Relaxed structures: Imm2 Cu2GeTe3(121) on Fm-3m Li3Sb(111)

3 cells of Cu2GeTe3(121) on 8 of Li3Sb(111), with [3-1-1] along [1-10]; the film is strained by −2.5% and −3.6% in the plane and +2.8% along its normal. The learned potential PET-MAD placed the film on the substrate, for up to three pairs of terminations. DFT then relaxed up to 6 Å on each side of the interface, with the rest of the substrate held and the rest of the film rigid, and the same atoms of each slab alone.

The interface (24 Cu, 12 Ge, 144 Li, 48 Sb and 36 Te atoms), relaxed in r2SCAN+rVV10:
264
Lattice="4.6144 -7.9923 0 16.1502 3.9962 0 0 0 50.4" pbc="T T F"
Li 11.522 -4.01 7.657
Li 9.214 -0.013 7.657
Li 18.443 -0.013 7.657
Li 16.136 3.983 7.657
Li 7.066 -6.582 8.082
Li 4.758 -2.586 8.082
Li 13.987 -2.586 8.082
Li 11.68 1.41 8.082
Li 9.054 -2.771 8.19
Li 18.283 -2.771 8.19
Li 6.747 1.225 8.19
Li 15.976 1.225 8.19
Sb 4.54 -5.374 8.81
Sb 13.769 -5.374 8.81
Sb 2.233 -1.378 8.81
Sb 11.462 -1.378 8.81
Sb 9.28 -5.304 9.069
Sb 6.973 -1.308 9.069
Sb 16.202 -1.308 9.069
Sb 13.894 2.688 9.069
Li 6.882 -4.027 9.694
Li 16.111 -4.027 9.694
Li 4.575 -0.031 9.694
Li 13.804 -0.031 9.694
Li 4.625 -7.988 10.096
Li 2.317 -3.992 10.096
Li 11.546 -3.992 10.096
Li 9.239 0.004 10.096
Li 7.03 -6.615 10.948
Li 9.134 -2.723 10.897
Li 18.363 -2.723 10.897
Li 4.723 -2.619 10.948
Li 13.951 -2.619 10.948
Li 6.827 1.273 10.897
Li 16.056 1.273 10.897
Li 11.644 1.377 10.948
Li 4.602 -5.342 11.758
Li 13.831 -5.342 11.758
Li 2.295 -1.346 11.758
Li 11.524 -1.346 11.758
Li 9.252 -5.318 11.858
Li 6.944 -1.322 11.858
Li 16.173 -1.322 11.858
Li 13.866 2.674 11.858
Sb 2.307 -3.996 12.764
Sb 6.922 -3.996 12.764
Sb 11.536 -3.996 12.764
Sb 16.15 -3.996 12.764
Sb 0 0 12.764
Sb 4.614 0 12.764
Sb 9.229 0 12.764
Sb 13.843 0 12.764
Li 6.921 -6.66 13.706
Li 4.614 -2.664 13.706
Li 9.229 -2.664 13.706
Li 13.843 -2.664 13.706
Li 18.457 -2.664 13.706
Li 6.921 1.332 13.706
Li 11.536 1.332 13.706
Li 16.15 1.332 13.706
Li 4.614 -5.328 14.648
Li 9.229 -5.328 14.648
Li 13.843 -5.328 14.648
Li 2.307 -1.332 14.648
Li 6.922 -1.332 14.648
Li 11.536 -1.332 14.648
Li 16.15 -1.332 14.648
Li 13.843 2.664 14.648
Li 2.307 -3.996 15.59
Li 6.922 -3.996 15.59
Li 11.536 -3.996 15.59
Li 16.15 -3.996 15.59
Li 0 0 15.59
Li 4.614 0 15.59
Li 9.229 0 15.59
Li 13.843 0 15.59
Sb 6.921 -6.66 16.532
Sb 4.614 -2.664 16.532
Sb 9.229 -2.664 16.532
Sb 13.843 -2.664 16.532
Sb 18.457 -2.664 16.532
Sb 6.921 1.332 16.532
Sb 11.536 1.332 16.532
Sb 16.15 1.332 16.532
Li 4.614 -5.328 17.474
Li 9.229 -5.328 17.474
Li 13.843 -5.328 17.474
Li 2.307 -1.332 17.474
Li 6.922 -1.332 17.474
Li 11.536 -1.332 17.474
Li 16.15 -1.332 17.474
Li 13.843 2.664 17.474
Li 2.307 -3.996 18.416
Li 6.922 -3.996 18.416
Li 11.536 -3.996 18.416
Li 16.15 -3.996 18.416
Li 0 0 18.416
Li 4.614 0 18.416
Li 9.229 0 18.416
Li 13.843 0 18.416
Li 6.921 -6.66 19.358
Li 4.614 -2.664 19.358
Li 9.229 -2.664 19.358
Li 13.843 -2.664 19.358
Li 18.457 -2.664 19.358
Li 6.921 1.332 19.358
Li 11.536 1.332 19.358
Li 16.15 1.332 19.358
Sb 4.614 -5.328 20.3
Sb 9.229 -5.328 20.3
Sb 13.843 -5.328 20.3
Sb 2.307 -1.332 20.3
Sb 6.922 -1.332 20.3
Sb 11.536 -1.332 20.3
Sb 16.15 -1.332 20.3
Sb 13.843 2.664 20.3
Li 2.307 -3.996 21.242
Li 6.922 -3.996 21.242
Li 11.536 -3.996 21.242
Li 16.15 -3.996 21.242
Li 0 0 21.242
Li 4.614 0 21.242
Li 9.229 0 21.242
Li 13.843 0 21.242
Li 6.921 -6.66 22.183
Li 4.614 -2.664 22.183
Li 9.229 -2.664 22.183
Li 13.843 -2.664 22.183
Li 18.457 -2.664 22.183
Li 6.921 1.332 22.183
Li 11.536 1.332 22.183
Li 16.15 1.332 22.183
Li 4.614 -5.328 23.125
Li 9.229 -5.328 23.125
Li 13.843 -5.328 23.125
Li 2.307 -1.332 23.125
Li 6.922 -1.332 23.125
Li 11.536 -1.332 23.125
Li 16.15 -1.332 23.125
Li 13.843 2.664 23.125
Sb 13.876 -0.024 23.913
Sb 4.64 -7.965 23.985
Sb 6.948 -3.993 24.031
Sb 11.515 -4.045 23.954
Sb 16.132 -3.966 23.99
Sb 4.575 0.021 24.028
Sb 9.252 -0.016 23.983
Sb 2.318 -3.993 24.096
Li 6.881 -6.636 24.868
Li 6.9 1.326 24.938
Li 9.391 -2.673 25.019
Li 13.732 -2.698 24.999
Li 11.699 1.361 25.016
Li 16.047 1.405 24.956
Li 18.443 -2.781 25.056
Li 4.744 -2.578 25.064
Li 16.101 -1.301 25.946
Li 9.149 -5.319 25.951
Li 2.368 -1.405 25.958
Li 4.529 -5.213 26.103
Li 9.326 1.632 26.239
Li 7.777 -0.985 26.282
Li 13.761 0.051 26.607
Li 11.666 -4.083 26.806
Li 15.953 -3.984 26.809
Li 20.739 -3.983 26.819
Li 6.856 -3.859 26.899
Li 11.339 -1.212 27.001
Li 4.707 -0.056 27.001
Li 18.359 -0.025 27.09
Li 13.759 2.705 27.081
Sb 6.896 -6.596 27.626
Sb 7.075 1.246 27.744
Sb 16.02 1.306 27.699
Sb 13.817 -2.444 27.764
Sb 9.264 -2.82 27.892
Sb 4.472 -2.68 27.857
Sb 18.42 -2.696 27.882
Sb 11.537 1.407 27.928
Li 9.578 -5.469 28.637
Li 2.131 -1.343 28.702
Li 13.797 -5.122 28.78
Li 16.25 -1.23 28.774
Li 9.357 -0.098 28.829
Li 4.551 -5.324 28.95
Li 6.77 -1.393 28.902
Li 13.663 0.072 29.265
Li 15.22 3.429 29.562
Li 16.495 -4.369 29.691
Li 7.568 -4.241 29.772
Li 11.715 -2.969 29.751
Te 8.714 -6.677 30.829
Li 4.098 -1.52 30.778
Ge 6.048 -6.681 30.943
Ge 15.559 -1.847 31.216
Te 14.019 -4.007 31.279
Te 1.097 -1.298 31.262
Ge 8.457 -0.466 31.348
Te 6.64 -2.408 31.523
Te 17.968 -2.917 32.125
Te 10.801 -1.597 32.176
Cu 12.383 0.164 32.956
Cu 3.188 -5.036 33.057
Cu 5.086 0.997 33.117
Te 14.804 -0.293 33.23
Te 5.546 -5.739 33.415
Te 7.61 0.985 33.371
Cu 16.396 1.662 33.434
Cu 13.838 -5.081 33.543
Cu 6.993 -3.713 33.654
Te 11.459 2.017 34.341
Te 9.149 -4.758 34.39
Te 2.49 -3.056 34.373
Ge 4.044 -0.837 34.351
Ge 17.638 -3.915 34.576
Ge 10.696 -2.696 34.619
Te 13.168 -3.427 35.301
Te 15.458 3.171 35.266
Te 6.216 -2.095 35.394
Cu 14.618 -1.377 35.531
Cu 7.744 -0.117 35.636
Cu 5.39 -6.834 35.675
Te 16.825 -2.239 36.421
Te 9.93 -0.978 36.448
Te 2.987 0.33 36.475
Cu 18.453 -0.301 36.575
Cu 11.504 0.98 36.631
Cu 9.162 -5.713 36.699
Te 4.432 -5.342 37.45
Te 13.66 -0.014 37.45
Te 6.739 1.318 37.45
Ge 12.869 -4.629 37.715
Ge 5.947 -3.297 37.715
Ge 15.176 2.032 37.715
Te 8.351 -4.113 38.44
Te 17.58 1.215 38.44
Te 10.658 2.547 38.44
Cu 16.605 -3.356 38.736
Cu 9.683 -2.024 38.736
Cu 2.761 -0.692 38.736
Te 18.876 -4.273 39.457
Te 11.955 -2.941 39.457
Te 5.033 -1.609 39.457
Cu 4.476 -6.303 39.828
Cu 13.705 -0.974 39.828
Cu 6.784 0.358 39.828
Te 6.726 -7.329 40.735
Te 15.955 -2 40.735
Te 9.033 -0.668 40.735
Ge 8.147 -5.19 40.923
Ge 17.376 0.138 40.923
Ge 10.454 1.47 40.923
Cu 12.08 -4.698 41.318
Cu 5.159 -3.366 41.318
Cu 13.719 -2.953 41.327
Cu 6.798 -1.621 41.327
Cu 14.388 1.962 41.318
Cu 16.026 3.707 41.327
Te 10.312 -6.329 41.78
Te 3.391 -4.997 41.78
Te 12.62 0.331 41.78
Te 14.156 -4.97 42.78
Te 7.235 -3.638 42.78
Te 16.463 1.69 42.78

The strained slab of Imm2 Cu2GeTe3(121) alone (24 Cu, 12 Ge and 36 Te atoms), relaxed in r2SCAN+rVV10:
72
Lattice="4.6144 -7.9923 0 16.1502 3.9962 0 0 0 25.6" pbc="T T F"
Te 13.969 -3.994 6.795
Te 16.174 2.935 6.953
Ge 8.835 -0.24 7.242
Te 6.949 -2.139 7.361
Te 4.454 -0.576 8.127
Te 17.95 -3.153 8.169
Te 10.975 -1.656 8.174
Ge 15.344 -2.676 8.363
Ge 1.694 0.019 8.473
Cu 10.182 -6.542 9.038
Cu 3.09 -5.238 9.028
Cu 12.428 0.144 9.057
Te 5.527 -5.557 9.216
Te 14.855 -0.224 9.226
Cu 16.518 1.863 9.22
Cu 14.141 -4.683 9.271
Te 8.014 1.222 9.323
Cu 7.147 -3.577 9.4
Te 9.192 -4.691 10.356
Te 2.295 -3.315 10.372
Te 11.488 2.033 10.364
Ge 10.735 -2.622 10.591
Ge 3.983 -1.36 10.63
Ge 17.755 -4.008 10.675
Te 13.187 -3.366 11.308
Te 6.406 -2.116 11.337
Te 15.563 3.172 11.308
Cu 5.446 -6.694 11.499
Cu 14.684 -1.313 11.508
Cu 7.782 -0.008 11.521
Te 16.817 -2.31 12.432
Te 3 0.325 12.399
Te 9.915 -0.983 12.451
Cu 11.524 0.944 12.641
Cu 9.206 -5.734 12.657
Cu 18.436 -0.403 12.66
Te 4.481 -5.35 13.443
Te 13.71 -0.022 13.443
Te 6.788 1.31 13.443
Ge 12.919 -4.637 13.708
Ge 5.997 -3.305 13.708
Ge 15.226 2.023 13.708
Te 8.401 -4.121 14.434
Te 17.63 1.207 14.434
Te 10.708 2.539 14.434
Cu 16.654 -3.364 14.73
Cu 9.733 -2.032 14.73
Cu 2.811 -0.7 14.73
Te 18.926 -4.281 15.45
Te 12.005 -2.949 15.45
Te 5.083 -1.617 15.45
Cu 4.526 -6.311 15.822
Cu 13.755 -0.982 15.822
Cu 6.833 0.35 15.822
Te 6.776 -7.337 16.728
Te 16.005 -2.009 16.728
Te 9.083 -0.676 16.728
Ge 8.197 -5.199 16.917
Ge 17.425 0.13 16.917
Ge 10.504 1.462 16.917
Cu 12.13 -4.706 17.311
Cu 5.209 -3.374 17.311
Cu 13.769 -2.961 17.32
Cu 6.847 -1.629 17.32
Cu 14.437 1.954 17.311
Cu 16.076 3.699 17.32
Te 10.362 -6.337 17.773
Te 3.441 -5.005 17.773
Te 12.669 0.323 17.773
Te 14.206 -4.978 18.774
Te 7.284 -3.646 18.774
Te 16.513 1.682 18.774
